Relaxed structures from a DFT study of the aqueous equilibrium H2S ⇌ HS⁻ + H⁺; ligand, in any protonation state: sulfide

They can include metastable forms and fragments. Learned potentials proposed many of the starting structures.

A dissolved species (2 H and 1 S atoms, singlet), relaxed in B3LYP-D4 in a continuum of water:
3
pbc="F F F"
S -0.493 -0.362 0.1
H 0.091 0.126 -1.014
H 0.402 0.235 0.914

A dissolved species with 12 outer waters (26 H, 12 O and 1 S atoms, singlet), relaxed in B3LYP-D4 in a continuum of water:
39
pbc="F F F"
S -2.871 -2.074 1.228
H -3.72 -2.288 0.201
H -1.83 -2.652 0.591
O 0.244 -2.322 3.584
H -0.659 -2.563 3.84
H 0.291 -1.336 3.68
O 1.106 -2.421 0.944
H 0.724 -2.512 1.848
H 0.541 -2.959 0.349
O 2.504 1.6 -0.94
H 2.786 1.032 -1.704
H 3.313 2.016 -0.605
O -1.878 1.759 3.427
H -1.901 1.548 2.463
H -2.64 1.293 3.803
O 1.215 1.577 -4.604
H 0.43 1.078 -4.875
H 0.914 2.145 -3.846
O 0.918 0.298 0.88
H 1.016 -0.682 0.78
H 1.538 0.723 0.241
O -1.671 1.045 0.754
H -2.152 0.196 0.734
H -0.71 0.779 0.758
O -1.944 2.601 -1.485
H -2.442 2.097 -2.146
H -1.896 2.008 -0.694
O 0.569 0.4 3.635
H 0.807 0.464 2.682
H -0.295 0.868 3.689
O 3.058 0.138 -3.167
H 2.775 -0.785 -3.084
H 2.382 0.566 -3.752
O -0.333 -3.995 -0.882
H -0.908 -3.55 -1.525
H -0.878 -4.714 -0.526
O 0.625 3.087 -2.413
H 1.251 2.641 -1.801
H -0.277 2.896 -2.06

A dissolved species with 12 outer waters (26 H, 12 O and 1 S atoms, singlet), relaxed in B3LYP-D4 in a continuum of water:
39
pbc="F F F"
S -3.445 -1.282 -2.448
H -2.952 -0.266 -3.186
H -2.975 -0.771 -1.28
O -0.387 -2.779 -2.267
H -1.302 -2.474 -2.417
H -0.228 -2.614 -1.306
O -1.465 -0.321 3.114
H -2.184 0.006 3.675
H -1.762 -0.189 2.174
O -0.759 2.092 -0.588
H -1.212 2.575 -1.296
H 0.073 1.722 -0.995
O -0.661 -2.955 2.884
H -1.421 -3.555 2.92
H -1.028 -2.062 3.087
O 0.218 3.396 1.623
H -0.502 3.859 2.079
H -0.195 3.012 0.812
O 0.96 1.052 2.896
H 0.107 0.589 3.06
H 0.699 1.916 2.494
O 2.077 -0.329 0.88
H 2.973 -0.601 1.126
H 1.716 0.187 1.656
O 1.198 -0.865 -3.414
H 0.711 -0.502 -4.17
H 0.607 -1.57 -3.042
O 1.546 1.016 -1.456
H 1.416 0.334 -2.163
H 1.807 0.518 -0.644
O 0.067 -2.12 0.341
H 0.853 -1.553 0.531
H -0.164 -2.545 1.2
O -1.939 -0.194 0.448
H -1.232 -0.871 0.315
H -1.564 0.636 0.071
O 3.425 2.896 -2.178
H 4.147 2.417 -2.612
H 2.777 2.194 -1.926

A dissolved species with 12 outer waters (26 H, 12 O and 1 S atoms, singlet), relaxed in B3LYP-D4 in a continuum of water:
39
pbc="F F F"
S 3.026 1.946 2.535
H 2.785 0.618 2.673
H 4.18 1.758 1.861
O -3.111 1.092 -0.236
H -2.391 0.735 0.346
H -3.894 1.188 0.327
O 0.88 2.113 -0.044
H 1.238 1.522 -0.749
H 1.582 2.186 0.631
O -1.747 -2.685 -2.094
H -1.454 -3.081 -2.928
H -2.153 -1.813 -2.349
O -0.709 1.439 -3.382
H 0.094 1.021 -3.001
H -0.963 2.116 -2.712
O 0.295 -1.682 -0.571
H -0.179 -1.055 0.033
H -0.412 -2.109 -1.116
O -0.26 -0.288 3.615
H 0.648 -0.667 3.508
H -0.139 0.514 4.147
O 2.213 -1.326 3.097
H 2.699 -1.759 3.815
H 2.128 -2.01 2.381
O 1.915 -3.113 1.062
H 1.449 -3.911 1.355
H 1.288 -2.661 0.438
O -0.87 0.23 1
H -0.692 0.088 1.963
H -0.258 0.949 0.713
O -2.796 -0.249 -2.67
H -3.024 0.164 -1.807
H -2.051 0.309 -3.001
O -1.45 3.133 -1.264
H -0.64 2.936 -0.748
H -2.124 2.527 -0.886
O 1.457 0.29 -2.022
H 2.33 0.05 -2.367
H 1.11 -0.514 -1.551

A dissolved species (1 H and 1 S atoms, charge -1, singlet), relaxed in B3LYP-D4 in a continuum of water:
2
pbc="F F F"
S -0.47 -0.481 -0.057
H 0.47 0.481 0.057

A dissolved species with 12 outer waters (25 H, 12 O and 1 S atoms, charge -1, singlet), relaxed in B3LYP-D4 in a continuum of water:
38
pbc="F F F"
S 0.019 -0.996 2.077
H 1.26 -0.508 1.878
O 0.98 2.59 -0.084
H 0.159 2.046 -0.132
H 0.971 2.963 0.829
O 0.947 -0.679 -3.808
H 1.596 -0.9 -3.088
H 1.322 -1.063 -4.615
O -2.958 -0.227 -1.799
H -3.69 -0.623 -1.303
H -2.4 0.229 -1.116
O -0.822 1.666 3.556
H -0.571 0.783 3.162
H -0.918 1.515 4.509
O 0.452 -2.803 -0.538
H 0.225 -2.252 0.253
H -0.198 -2.553 -1.245
O 2.542 -1.369 -1.713
H 1.866 -1.898 -1.227
H 2.715 -0.579 -1.147
O -1.142 -2.129 -2.661
H -0.463 -1.607 -3.149
H -1.82 -1.468 -2.381
O -2.757 2.555 1.813
H -2.133 2.313 2.539
H -2.616 3.503 1.668
O -1.33 1.009 -0.008
H -1.881 1.582 0.579
H -0.931 0.339 0.611
O 0.956 3.517 2.539
H 0.328 2.891 2.975
H 0.538 4.387 2.624
O 0.204 -5.472 0.093
H 0.284 -4.518 -0.152
H 0.063 -5.929 -0.75
O 3.069 0.848 -0.146
H 2.315 1.496 -0.136
H 3.819 1.343 -0.507

A dissolved species with 12 outer waters (25 H, 12 O and 1 S atoms, charge -1, singlet), relaxed in B3LYP-D4 in a continuum of water:
38
pbc="F F F"
S -0.844 -2.832 1.375
H -1.424 -2.587 2.568
O 2.431 2.082 0.759
H 2.565 1.214 0.311
H 1.929 1.84 1.57
O 2.612 -0.509 -0.28
H 2.489 -0.907 0.619
H 1.716 -0.603 -0.686
O -1.189 1.62 -0.639
H -0.566 2.376 -0.77
H -1.876 1.656 -1.346
O 1.983 -1.461 2.231
H 1.683 -0.595 2.59
H 1.141 -1.927 2.003
O 0.769 3.514 -0.843
H 0.58 4.354 -0.399
H 1.402 3.038 -0.24
O -3.545 -2.517 -0.346
H -2.736 -2.619 0.222
H -4.084 -1.855 0.115
O 4.53 -1.823 -1.747
H 5.229 -1.171 -1.905
H 3.85 -1.337 -1.217
O -0.016 -0.799 -1.109
H -0.297 -1.311 -0.319
H -0.384 0.107 -0.945
O -3.143 1.26 -2.549
H -2.979 1.642 -3.425
H -2.909 0.299 -2.639
O 0.971 1.071 2.906
H 0.876 1.444 3.794
H 0.048 0.896 2.576
O -1.43 0.441 1.829
H -1.411 0.893 0.952
H -1.281 -0.509 1.621
O -2.364 -1.366 -2.588
H -2.858 -1.789 -1.846
H -1.469 -1.23 -2.205

A dissolved species with 12 outer waters (25 H, 12 O and 1 S atoms, charge -1, singlet), relaxed in B3LYP-D4 in a continuum of water:
38
pbc="F F F"
S 1.204 -0.793 -0.269
H 1.541 0.382 -0.837
O -2.104 1.993 -1.883
H -2.014 1.009 -1.801
H -3.047 2.147 -2.042
O 3.341 2.599 1.765
H 3.147 1.667 2.047
H 3.305 3.119 2.582
O -3.126 -0.92 0.878
H -2.403 -0.39 1.297
H -3.912 -0.354 0.921
O 2.752 0.02 2.465
H 2.01 0.152 3.101
H 2.31 -0.3 1.642
O 1.525 3.519 -0.156
H 0.611 3.308 0.127
H 2.111 3.176 0.556
O -1.159 2.901 0.495
H -1.714 3.616 0.841
H -1.568 2.633 -0.371
O 0.524 0.472 4.087
H 0.552 1.367 4.459
H -0.073 0.539 3.299
O -1.548 -2.739 -3.35
H -1.965 -3.539 -2.996
H -1.73 -2.036 -2.676
O -1.765 -0.711 -1.525
H -0.845 -0.74 -1.155
H -2.341 -0.853 -0.734
O 2.015 -5.275 -2.008
H 1.721 -4.383 -2.322
H 2.21 -5.768 -2.819
O -0.939 0.482 1.776
H -1.06 1.39 1.403
H -0.273 0.07 1.167
O 1.205 -2.784 -2.836
H 0.245 -2.811 -3.059
H 1.256 -2.165 -2.067

A dissolved species with 12 outer waters (26 H, 12 O and 1 S atoms, singlet), relaxed in B3LYP-D4 in a continuum of water:
39
pbc="F F F"
S 2.868 2.648 3.106
H 2.472 1.423 3.513
H 3.272 2.196 1.897
O -0.049 3.049 1.349
H 0.707 3.067 1.965
H 0.37 3.039 0.451
O -3.008 -0.52 2.033
H -3.655 -0.334 1.305
H -3.336 -0.021 2.796
O 1.804 -0.762 1.099
H 2.074 -0.998 2
H 0.881 -0.394 1.175
O 1.88 -2.685 -0.808
H 1.89 -2.014 -0.077
H 2.81 -2.907 -0.972
O -0.7 0.65 -1.66
H -0.7 0.448 -0.691
H -0.244 -0.113 -2.095
O -0.619 0.366 1.067
H -0.511 1.325 1.281
H -1.471 0.066 1.473
O 1.104 2.728 -1.145
H 0.482 2.026 -1.446
H 1.901 2.23 -0.847
O -4.725 -0.002 -0.026
H -4.234 0.241 -0.853
H -5.261 -0.772 -0.267
O 3.228 1.267 -0.094
H 3.894 0.892 -0.69
H 2.775 0.491 0.317
O 0.258 -4.85 -0.174
H 0.582 -5.221 0.66
H 0.866 -4.098 -0.364
O 0.604 -1.432 -2.894
H -0.02 -2.073 -3.265
H 1.079 -1.922 -2.178
O -3.344 0.685 -2.281
H -2.369 0.698 -2.086
H -3.556 1.585 -2.573

A dissolved species with 12 outer waters (25 H, 12 O and 1 S atoms, charge -1, singlet), relaxed in B3LYP-D4 in a continuum of water:
38
pbc="F F F"
S -1.552 0.995 1.025
H -2.074 2.206 0.749
O -4.375 -0.619 0.869
H -4.355 -1.272 1.586
H -3.519 -0.133 0.954
O -1.29 -0.658 -1.761
H -1.112 -0.053 -2.525
H -1.371 -0.071 -0.971
O 2.568 -0.759 0.206
H 1.962 -1.346 -0.311
H 2.352 -0.918 1.158
O 1.417 1.7 -0.233
H 1.876 0.836 -0.082
H 0.506 1.541 0.103
O 0.706 1.403 3.291
H 1.325 2.086 2.988
H -0.002 1.388 2.601
O -0.747 1.004 -3.869
H 0.074 1.474 -3.567
H -0.476 0.496 -4.649
O 0.838 -2.292 -1.267
H 0.069 -1.704 -1.485
H 1.216 -2.542 -2.123
O -2.873 0.641 3.998
H -3.831 0.642 3.852
H -2.491 0.767 3.099
O 1.426 2.307 -2.871
H 1.439 2.071 -1.904
H 2.262 1.968 -3.224
O 1.897 -1.045 2.857
H 2.664 -1.127 3.444
H 1.502 -0.163 3.069
O 5.214 -1.127 -0.418
H 5.44 -2.035 -0.165
H 4.259 -1.031 -0.179
O -3.863 -1.78 -1.666
H -4.122 -1.433 -0.785
H -2.958 -1.417 -1.791
